Relaxed structures: amorphous B0.8Ba0.2O1.02N0.25 on 4H-SiC

The learned potential PET-MAD made the insulator by melting and quenching. DFT then relaxed each cell, the stacks only partly.

A cell of the glass alone (B44Ba11N14O56), relaxed in r2SCAN:
125
Lattice="11.6349 -0.1893 0.3594 -0.1893 12.4292 -0.0951 0.3594 -0.0951 12.1842" pbc="T T T"
B 10.871 10.489 0.661
N 1.2 7.887 0.903
O 7.822 2.328 1.046
N 1.629 2.469 1.021
B 0.079 5.312 1.015
Ba 10.534 1.755 1.171
Ba 8.273 4.797 1.229
B 3.224 11.976 1.153
O 10.149 11.541 1.267
B 0.111 8.56 1.595
B 1.775 6.864 1.745
Ba 4.569 9.483 1.694
O 11.181 9.538 1.652
O 1.204 5.636 1.846
O 10.745 4.371 1.872
O 6.667 10.967 2.024
B 1.876 2.866 2.26
B 9.423 11.566 2.439
N 3.588 12.167 2.4
O 2.885 7.206 2.477
O 6.668 6.557 2.553
B 7.511 10.128 2.586
O 8.883 7.34 2.806
B 7.541 7.607 2.804
O 6.997 8.839 2.927
O 8.829 10.355 2.887
O 11.196 7.707 3.054
O 9.473 0.246 3.252
Ba 6.747 0.92 3.251
O 1.907 3.239 3.456
N 5.304 4.79 3.535
B 9.929 7.898 3.547
O 8.248 3.48 3.652
B 6.149 5.867 3.68
B 2.997 7.485 3.833
B 3.448 12.104 3.792
O 4.272 8.041 4.073
B 5.157 3.69 4.232
O 4.514 11.61 4.536
O 2.487 0.089 4.567
B 9.057 3.271 4.573
Ba 0.594 5.175 4.668
O 5.091 2.561 4.806
O 2.07 7.348 4.752
O 9.757 8.453 4.762
O 6.717 6.333 4.857
B 4.562 8.625 5.286
N 9.973 3.067 5.521
B 6.776 7.421 5.636
Ba 9.626 11.262 5.664
O 7.318 0.096 5.773
O 3.827 9.659 5.753
B 2.462 0.069 5.937
B 4.307 11.076 5.891
O 9.858 6.446 6.05
B 9.319 7.81 5.995
O 5.626 8.149 5.994
O 7.879 7.945 6.185
B 10.012 2.099 6.449
O 1.524 0.769 6.646
B 6.832 11.562 6.576
O 3.222 11.817 6.555
O 5.476 11.13 6.746
Ba 1.403 8.892 6.877
B 9.506 5.562 7.066
O 9.952 8.64 7.067
O 10.093 1.154 7.25
O 1.118 6.073 7.24
Ba 5.237 1.589 7.256
O 8.218 5.32 7.33
O 7.738 10.962 7.405
B 0.787 0.086 7.617
O 11.637 11.166 7.632
O 10.539 4.99 7.799
B 9.914 8.158 8.337
B 11.696 5.58 8.362
Ba 6.3 9.041 8.397
O 4.482 3.858 8.516
N 7.01 3.584 8.62
B 5.723 4.32 8.618
B 7.588 5.02 8.591
O 6.194 5.645 8.668
O 3.438 8.342 8.668
O 0.654 0.718 8.892
O 8.788 7.54 8.858
O 11.073 8.199 9.05
B 7.785 2.596 9.226
Ba 2.966 5.848 9.314
O 2.948 0.837 9.449
O 7.348 1.265 9.351
B 3.324 9.234 9.639
B 1.627 1.057 9.773
O 9.009 2.903 9.789
N 8.51 5.308 9.816
N 11.734 5.881 9.799
Ba 9.697 11.642 9.754
O 5.176 0.791 9.949
B 9.039 6.634 9.932
B 9.327 4.179 10.181
B 11.264 7.345 10.229
N 2.239 9.938 10.301
O 4.428 9.892 10.319
B 6.456 1.044 10.401
B 3.932 1.159 10.362
O 7.896 9.81 10.698
N 0.613 8.127 10.803
B 0.895 9.597 10.768
O 9.899 7.074 10.884
O 1.335 1.643 10.99
B 11.379 5.223 11.029
B 3.335 10.558 11.03
O 10.39 4.24 11.099
B 7.375 8.881 11.333
O 4.535 6.581 11.426
O 3.67 1.863 11.489
N 11.604 10.395 11.523
B 5.613 7.167 11.59
O 9.136 0.667 11.705
O 6.77 1.121 11.689
B 2.355 1.976 11.939
N 0.48 5.844 11.862
B 0.933 7.264 11.855
N 6.707 7.876 11.906
B 8.103 1.345 12.201
N 3.473 11.339 12.153

A cell of the glass alone (B44Ba11N14O56), relaxed in r2SCAN:
125
Lattice="12.4838 -0.4341 -0.9348 -0.4341 12.5232 -0.1331 -0.9348 -0.1331 11.8607" pbc="T T T"
N 10.504 0.833 -0.788
O 12.082 3.473 -0.465
O 9.396 8.49 -0.284
B 5.316 3.894 -0.194
N 3.931 4.361 -0.182
O 11.499 8.842 -0.232
B 9.908 1.638 0.025
O 2.14 5.917 0.208
O 7.781 5.297 0.28
B 10.265 9.428 0.304
B 3.556 0.46 0.368
O 9.247 2.524 0.656
B 3.031 4.992 0.7
O 0.844 7.79 0.682
O 1.144 2.458 0.813
O 6.12 3.689 0.878
B 1.227 6.541 1.046
N 10.122 10.507 1.115
Ba -0.119 12.424 1.085
B 7.272 4.493 1.231
B 9.02 11.281 1.217
N 7.997 12.071 1.243
B 0.334 8.825 1.511
O 1.18 9.999 1.543
B 0.019 3.037 1.558
O 10.821 5.462 1.571
O 3.631 0.803 1.659
O 12.021 2.28 1.763
O 6.63 1.091 1.988
Ba 8.579 6.945 2.006
O 3.024 4.715 2.072
B 7.769 0.467 2.236
B 2.4 10.05 2.193
N 0.863 5.875 2.263
O 7.652 4.467 2.529
O 3.042 8.87 2.491
O 2.86 11.246 2.614
O -0.124 8.444 2.807
B 3.478 0.089 2.889
B 1.97 5.181 2.866
B -0.424 5.892 3.005
Ba 9.98 3.275 3.135
Ba 5 2.978 3.21
O 10.577 8.215 3.346
O 4.443 7.213 3.359
B 4.019 8.503 3.379
O 8.494 0.805 3.466
B -0.601 8.974 3.941
O 3.525 0.744 4.021
B 5.461 6.62 4.139
O 6.697 7.33 4.06
O 2.021 4.982 4.213
O 4.567 9.366 4.311
O -0.246 5.701 4.398
B 9.911 8.769 4.43
B 7.629 1.021 4.46
O 5.277 5.513 4.828
O 8.764 8.143 4.78
N 0.081 9.853 4.862
O 7.253 2.282 4.984
B 1.039 5.655 4.964
O 10.436 9.842 5.079
N 6.672 0.198 5.151
B 7.518 7.554 5.166
B 1.412 9.914 5.181
O 10.938 0.863 5.384
B 4.009 10.059 5.36
B 6.107 11.436 5.548
N 2.619 9.984 5.61
B 6.182 1.481 5.672
B -0.759 10.761 5.74
B 11.658 1.959 5.836
O 11.203 3.235 5.851
O 7.141 10.646 6.061
N 1.365 6.293 6.174
N 4.926 10.822 6.21
N -0.177 11.941 6.16
O 5.202 1.99 6.333
O 7.28 7.184 6.401
B -0.29 0.634 6.539
Ba 6.966 4.439 6.611
O 9.559 4.827 6.561
Ba 2.96 0.36 6.681
B 10.47 3.932 6.841
B 0.496 7.095 6.799
O 0.423 1.834 7.02
B 6.12 10.315 6.964
Ba 3.944 6.767 7.44
O -0.261 7.918 7.363
Ba 9.766 7.462 7.463
O 10.798 3.525 8.159
N 6.35 10.129 8.343
O 5.415 5.06 8.492
O 8.774 9.828 8.5
O 11.066 9.335 8.624
B 7.697 10.58 8.81
B 10.127 10.209 8.973
O 0.218 5.311 9.093
O 1.967 6.936 9.107
O 2.15 11.95 9.06
O 2.502 4.64 9.188
B 1.561 5.69 9.194
O 6.854 3.338 9.338
B 5.677 4.014 9.333
O 4.149 9.249 9.254
B 5.288 10.043 9.274
B -0.416 4.202 9.528
O 7.779 11.732 9.544
N 10.225 11.35 9.79
Ba 0.959 9.156 9.97
O 9.738 6.837 10.093
B 9.519 -0.423 10.188
N 4.567 3.607 10.245
B 3.238 4.207 10.226
B 2.553 -0.156 10.403
O 0.165 3.336 10.432
O 5.158 10.704 10.491
B 3.943 9.922 10.576
Ba 8.791 4.436 10.667
B 9.604 7.784 10.943
O 3.499 0.634 11.193
Ba 6.154 0.889 11.162
O 2.995 9.859 11.422
O 1.19 12.17 11.384
B -0.282 3.147 11.669

A cell of the glass alone (B44Ba11N14O56), relaxed in r2SCAN:
125
Lattice="11.8312 -0.2933 -0.3368 -0.2933 12.9306 -0.1007 -0.3368 -0.1007 11.9462" pbc="T T T"
N 9.52 10.813 -0.293
B 3.991 0.197 -0.033
O 10.63 8.631 -0.01
O 11.377 1.009 0.101
B 9.084 3.808 0.124
Ba 6.582 11.248 0.136
O 0.534 7.308 0.32
O 4.776 8.76 0.399
N 10.337 3.171 0.542
B 9.907 11.561 0.725
Ba 2.33 9.454 0.754
O 4.818 0.767 0.93
O 8.435 4.551 1.155
B 11.028 0.712 1.418
B 0.464 6.822 1.644
O 7.719 9.421 1.685
N 10.222 12.387 1.714
N 6.55 3.059 1.836
B 10.763 3.042 1.932
Ba 6.264 7.154 1.948
B 7.419 4.123 1.973
N 11.116 6.412 1.986
O 1.79 6.649 2.129
B 4.217 0.979 2.181
O 2.947 0.406 2.251
O 11.146 1.756 2.345
O 1.327 11.382 2.396
B 2.566 12.032 2.559
B 10.389 5.512 2.712
N 10.805 4.074 2.926
B 7.081 9.668 2.868
B 6.087 2.485 3.028
B 2.169 5.724 3.043
N 6.222 10.824 3.043
N 3.634 11.247 3.002
O 7.247 5.03 3.099
Ba 9.911 8.698 3.085
B 4.939 11.088 3.056
N 4.824 1.728 3.202
O 3.536 5.701 3.41
O 1.406 4.722 3.547
O 9.35 5.99 3.572
B 0.942 10.782 3.615
O 1.062 9.378 3.689
B 8.35 5.107 3.915
O 7.209 8.72 3.854
B 3.878 4.622 4.123
B 0.124 4.728 4.068
O 6.854 2.53 4.216
B 4.01 2.147 4.368
Ba 10.569 0.033 4.641
O 0.441 11.505 4.589
N 4.155 3.546 4.731
O 0.89 7.362 4.864
B 1.371 8.688 4.906
N 3.057 1.314 5.023
B 7.792 3.042 5.033
O 8.428 4.272 4.982
O 9.486 10.453 5.093
O -0.04 5.252 5.34
O 8.145 -0.123 5.558
B 1.964 1.689 5.626
B 0.214 6.553 5.718
O 11.042 8.877 5.834
Ba 6.93 10.389 5.847
O 2.129 9.17 5.874
B 7.563 0.946 6.029
O 8.24 2.22 6.041
B 10.507 10.235 5.95
N 0.835 1.827 6.35
Ba 1.995 11.719 6.579
O 6.327 0.952 6.698
O 2.902 5.841 6.692
B 10.919 7.912 6.772
O 11.045 11.107 6.819
O -0.355 6.967 6.908
B 2.487 4.735 7.063
B 0.899 2.726 7.428
O 6.251 7.765 7.397
O 4.414 10.591 7.365
O 2.047 3.622 7.507
B 7.082 6.828 7.644
Ba 3.597 8.13 7.824
O 7.916 5.927 7.884
O 10.143 8.2 7.866
B 6.457 0.489 7.974
O 6.185 12.03 8.059
B 4.99 11.323 8.314
O 0.034 2.831 8.472
Ba 9.058 3.463 8.515
O 6.635 1.333 9.02
B 10.088 8.17 9.209
Ba 10.359 11.938 9.213
O 8.89 0.778 9.356
O 5.502 4.858 9.643
O 4.538 11.481 9.604
N 1.968 12.046 9.598
O 1.853 5.687 9.678
O 9.337 9.15 9.832
O 0.86 1.109 9.882
B 0.417 2.534 9.873
B 7.696 0.772 9.954
O 10.78 7.252 9.964
O 2.601 9.972 10.03
B 1.382 10.731 9.99
B 3.233 11.305 10.145
B 1.987 0.432 10.214
O 11.055 2.529 10.315
B 5.657 5.879 10.34
O 1.528 3.309 10.4
B 1.985 4.52 10.483
O 0.243 10.345 10.5
B 2.747 6.164 10.641
O 3.305 7.378 10.68
O 8.172 3.567 10.887
O 2.954 0.957 11.099
N 5.701 6.952 11.143
O 7.243 0.442 11.159
Ba 5.624 2.642 11.192
B 9.589 9.468 11.168
B 10.993 7.537 11.283
B 4.532 7.715 11.403
O 2.897 5.04 11.459
B 10.699 2.165 11.575
O 3.398 11.68 11.61

A periodic stack with two interfaces, and hydrogen caps where the channel is cut (B41Ba10C120H24N15O61Si120), relaxed in r2SCAN:
391
Lattice="9.2284 5.328 0 -9.2284 5.328 0 0 0 48.1473" pbc="T T T"
Si 1.559 2.654 0.032
Si 0.023 5.313 0.044
Si 3.053 5.308 0.03
Si -3.099 5.373 0.015
Si 6.187 5.365 0.029
Si -4.578 7.956 0.001
Si -1.504 7.999 0.018
Si -4.634 2.694 0.092
C 0.002 1.743 0.54
C -1.549 4.431 0.548
C 4.631 4.438 0.542
C 3.091 1.786 0.621
C -4.612 4.467 0.642
C 0.022 7.088 0.614
C 3.058 7.092 0.586
C 1.557 9.751 0.618
C -3.087 1.789 0.685
C 1.536 4.421 0.717
C 7.683 4.443 0.656
C -3.045 7.12 0.664
Si -3.076 1.778 2.541
Si 0.003 1.763 2.488
Si -4.616 4.45 2.514
Si -1.544 4.438 2.497
Si 4.618 4.437 2.494
Si 7.69 4.439 2.521
Si -6.151 7.104 2.505
Si -3.069 7.107 2.527
Si 0.009 7.102 2.5
Si 3.061 7.103 2.498
Si 1.543 9.76 2.488
Si 1.539 4.438 2.555
C -1.538 0.888 3.142
C 1.538 0.888 3.142
C -6.152 3.552 3.142
C -3.076 3.552 3.142
C 0 3.552 3.142
C 3.076 3.552 3.142
C 6.152 3.552 3.142
C -4.614 6.216 3.142
C -1.538 6.216 3.142
C 1.538 6.216 3.142
C 4.614 6.216 3.142
C 0 8.88 3.142
Si -1.538 0.888 5.036
Si 1.538 0.888 5.036
Si -6.152 3.552 5.036
Si -3.076 3.552 5.036
Si 0 3.552 5.036
Si 3.076 3.552 5.036
Si 6.152 3.552 5.036
Si -4.614 6.216 5.036
Si -1.538 6.216 5.036
Si 1.538 6.216 5.036
Si 4.614 6.216 5.036
Si 0 8.88 5.036
C -3.076 1.776 5.666
C 0 1.776 5.666
C 3.076 1.776 5.666
C -7.69 4.44 5.666
C -4.614 4.44 5.666
C -1.538 4.44 5.666
C 1.538 4.44 5.666
C 4.614 4.44 5.666
C 7.69 4.44 5.666
C -3.076 7.104 5.666
C 0 7.104 5.666
C 3.076 7.104 5.666
Si -3.076 1.776 7.554
Si 0 1.776 7.554
Si 3.076 1.776 7.554
Si -7.69 4.44 7.554
Si -4.614 4.44 7.554
Si -1.538 4.44 7.554
Si 1.538 4.44 7.554
Si 4.614 4.44 7.554
Si 7.69 4.44 7.554
Si -3.076 7.104 7.554
Si 0 7.104 7.554
Si 3.076 7.104 7.554
C 0 0 8.178
C -4.614 2.664 8.178
C -1.538 2.664 8.178
C 1.538 2.664 8.178
C 4.614 2.664 8.178
C -6.152 5.328 8.178
C -3.076 5.328 8.178
C 0 5.328 8.178
C 3.076 5.328 8.178
C 6.152 5.328 8.178
C -1.538 7.992 8.178
C 1.538 7.992 8.178
Si 0 0 10.071
Si -4.614 2.664 10.071
Si -1.538 2.664 10.071
Si 1.538 2.664 10.071
Si 4.614 2.664 10.071
Si -6.152 5.328 10.071
Si -3.076 5.328 10.071
Si 0 5.328 10.071
Si 3.076 5.328 10.071
Si 6.152 5.328 10.071
Si -1.538 7.992 10.071
Si 1.538 7.992 10.071
C -3.076 1.776 10.702
C 0 1.776 10.702
C 3.076 1.776 10.702
C -7.69 4.44 10.702
C -4.614 4.44 10.702
C -1.538 4.44 10.702
C 1.538 4.44 10.702
C 4.614 4.44 10.702
C 7.69 4.44 10.702
C -3.076 7.104 10.702
C 0 7.104 10.702
C 3.076 7.104 10.702
H -3.076 1.776 11.772
H 0 1.776 11.772
H 3.076 1.776 11.772
H -7.69 4.44 11.772
H -4.614 4.44 11.772
H -1.538 4.44 11.772
H 1.538 4.44 11.772
H 4.614 4.44 11.772
H 7.69 4.44 11.772
H -3.076 7.104 11.772
H 0 7.104 11.772
H 3.076 7.104 11.772
H -3.076 1.776 15.632
H 0 1.776 15.632
H 3.076 1.776 15.632
H -7.69 4.44 15.632
H -4.614 4.44 15.632
H -1.538 4.44 15.632
H 1.538 4.44 15.632
H 4.614 4.44 15.632
H 7.69 4.44 15.632
H -3.076 7.104 15.632
H 0 7.104 15.632
H 3.076 7.104 15.632
C -3.076 1.776 16.702
C 0 1.776 16.702
C 3.076 1.776 16.702
C -7.69 4.44 16.702
C -4.614 4.44 16.702
C -1.538 4.44 16.702
C 1.538 4.44 16.702
C 4.614 4.44 16.702
C 7.69 4.44 16.702
C -3.076 7.104 16.702
C 0 7.104 16.702
C 3.076 7.104 16.702
Si 0 0 17.333
Si -4.614 2.664 17.333
Si -1.538 2.664 17.333
Si 1.538 2.664 17.333
Si 4.614 2.664 17.333
Si -6.152 5.328 17.333
Si -3.076 5.328 17.333
Si 0 5.328 17.333
Si 3.076 5.328 17.333
Si 6.152 5.328 17.333
Si -1.538 7.992 17.333
Si 1.538 7.992 17.333
C 0 0 19.227
C -4.614 2.664 19.227
C -1.538 2.664 19.227
C 1.538 2.664 19.227
C 4.614 2.664 19.227
C -6.152 5.328 19.227
C -3.076 5.328 19.227
C 0 5.328 19.227
C 3.076 5.328 19.227
C 6.152 5.328 19.227
C -1.538 7.992 19.227
C 1.538 7.992 19.227
Si -3.076 1.776 19.85
Si 0 1.776 19.85
Si 3.076 1.776 19.85
Si -7.69 4.44 19.85
Si -4.614 4.44 19.85
Si -1.538 4.44 19.85
Si 1.538 4.44 19.85
Si 4.614 4.44 19.85
Si 7.69 4.44 19.85
Si -3.076 7.104 19.85
Si 0 7.104 19.85
Si 3.076 7.104 19.85
C -3.076 1.776 21.738
C 0 1.776 21.738
C 3.076 1.776 21.738
C -7.69 4.44 21.738
C -4.614 4.44 21.738
C -1.538 4.44 21.738
C 1.538 4.44 21.738
C 4.614 4.44 21.738
C 7.69 4.44 21.738
C -3.076 7.104 21.738
C 0 7.104 21.738
C 3.076 7.104 21.738
Si -1.538 0.888 22.368
Si 1.538 0.888 22.368
Si -6.152 3.552 22.368
Si -3.076 3.552 22.368
Si 0 3.552 22.368
Si 3.076 3.552 22.368
Si 6.152 3.552 22.368
Si -4.614 6.216 22.368
Si -1.538 6.216 22.368
Si 1.538 6.216 22.368
Si 4.614 6.216 22.368
Si 0 8.88 22.368
C -1.538 0.888 24.262
C 1.538 0.888 24.262
C -6.152 3.552 24.262
C -3.076 3.552 24.262
C 0 3.552 24.262
C 3.076 3.552 24.262
C 6.152 3.552 24.262
C -4.614 6.216 24.262
C -1.538 6.216 24.262
C 1.538 6.216 24.262
C 4.614 6.216 24.262
C 0 8.88 24.262
Si -3.076 1.78 24.841
Si 0.003 1.765 24.843
Si 3.065 1.783 24.899
Si -7.681 4.444 24.882
Si -4.618 4.42 24.878
Si -1.536 4.448 24.883
Si 4.612 4.441 24.868
Si 7.68 4.438 24.853
Si -3.071 7.117 24.907
Si 0 7.1 24.946
Si 3.085 7.089 24.928
Si 1.518 4.447 24.953
C -0.004 1.737 26.687
C -3.059 1.788 26.681
C 4.609 4.444 26.718
C 7.657 4.447 26.703
C 3.047 1.798 26.808
C -4.631 4.387 26.754
C -7.666 4.451 26.774
C -1.563 4.452 26.767
C -3.071 7.13 26.83
C 1.463 4.447 26.94
C -0.002 7.122 26.93
C 3.098 7.052 26.866
Si -1.522 2.649 27.25
Si -3.122 5.319 27.321
Si 6.131 5.363 27.29
Si -0.027 10.619 27.294
Si 1.452 2.63 27.424
Si 4.6 2.707 27.394
Si -6.112 5.339 27.367
Si 4.677 7.918 27.45
Si 1.6 8.016 27.434
Si 3.094 5.24 27.501
Si -1.539 8.08 27.473
Si -0.146 5.343 27.629
O -1.338 2.598 28.873
O 6.119 5.565 28.913
O -0.177 10.492 28.922
O 4.537 2.841 29.013
N -3.282 5.221 29.027
O -5.8 5.421 29.003
O 1.843 8.328 29.021
O 1.087 2.454 29.06
O 3.297 4.919 29.092
O 4.983 7.679 29.078
O -1.46 8.46 29.11
N -0.749 5.33 29.407
B -0.214 2.223 29.57
B -4.58 5.299 29.633
B -1.08 9.711 29.64
B 5.854 6.722 29.66
B 3.891 3.841 29.815
B -2.127 4.975 29.846
O 1.212 6.441 30.21
B 1.482 7.779 30.205
B -0.04 5.978 30.496
O -0.343 1.683 30.782
O 7.746 4.79 30.858
O 6.427 6.859 30.868
O -4.659 5.277 31.003
O -2.383 4.539 31.131
N 3.82 3.591 31.157
O 1.231 8.605 31.242
B -1.555 0.902 31.322
Ba 2.243 1.393 31.462
B -3.644 4.595 31.708
O -0.609 6.298 31.737
B 3.506 4.208 32.414
Ba -2.934 8.004 32.428
B 1.621 9.122 32.446
N -1.315 0.882 32.825
O -8.372 4.843 32.921
N -4.004 4.125 32.954
B -0.287 5.929 33.049
O 2.766 8.686 33.015
O 2.394 3.458 33.057
O 4.222 5.07 33.09
B -0.566 10.28 33.146
O 0.633 4.964 33.241
B 1.101 3.698 33.324
B -1.02 2.131 33.469
O 0.285 2.595 33.512
O -1.213 9.272 33.666
B -5.342 3.965 33.76
B -3.505 3.2 33.905
O -0.827 6.59 34.101
N -2.083 2.84 34.204
O -5.736 5.12 34.475
O -4.619 2.88 34.637
Ba 5.939 5.437 34.83
O -3.933 8.145 34.798
B -1.684 3.857 35.066
B -6.488 5.925 35.31
O 3.191 1.85 35.547
B -0.962 6.192 35.525
Ba 1.534 8.2 35.644
O -7.758 5.488 35.662
B -4.655 7.43 35.664
N -1.447 4.892 35.752
B 0.259 0.564 36.268
O 8.492 5.042 36.403
O -0.58 7.061 36.463
O 0.154 1.931 36.58
O -4.053 6.959 36.82
O 2.745 6.253 37.159
O 4.945 5.055 37.347
B 3.827 5.636 37.305
B 0.742 2.578 37.586
N -5.488 5.15 37.699
O 0.8 3.954 37.831
Ba -2.245 8.667 37.788
B -4.446 6.072 37.889
B -6.432 4.356 38.111
O 1.816 8.863 38.233
O 1.426 2.082 38.704
B 1.543 3.461 38.995
N -3.638 6.291 39.024
Ba 0.765 6.395 39.062
B -2.699 6.668 39.819
O 2.038 4.209 39.931
N -1.668 7.305 40.409
O -0.243 5.723 41.632
B -0.976 6.842 41.597
N 3.738 8.412 42.368
Ba 2.067 4.466 42.468
B -5.194 4.342 42.591
O 4.03 5.978 42.821
O -1.094 7.657 42.775
N -5.079 5.62 42.908
O -1.134 0.727 43.058
B -0.673 1.873 43.229
B 3.683 7.234 43.162
O 3.996 2.733 43.306
O -0.102 2.977 43.473
B -4.72 6.845 43.478
Ba 6.012 4.431 43.728
B -0.101 7.802 43.774
N 0.929 6.914 44.075
Ba -1.395 5.173 44.245
Ba -7.408 5.336 44.463
O -3.619 6.744 44.509
N 3.267 7.481 44.647
O -0.342 8.954 44.56
O 5.739 7.244 44.87
B 1.85 7.434 45.06
B 4.446 7.618 45.371
B -3.781 6.722 45.862
B -2.716 1.59 45.97
B -0.115 8.809 45.987
N 1.281 8.092 46.291
B 1.535 4.379 46.45
O -1.793 2.469 46.485
O 1.557 2.998 46.529
O 0.297 5.032 46.538
O 2.709 5.1 46.546
O -6.112 5.465 46.496
O -3.139 5.652 46.515
O 6.266 5.665 46.525
O -4.38 7.78 46.512
O -1.313 8.108 46.548
O -0.041 10.246 46.514
O -4.679 2.78 46.639
Si 1.539 8.004 48.002
Si -1.565 2.628 48.141
Si -6.156 5.337 48.072
Si 0.012 10.573 48.118
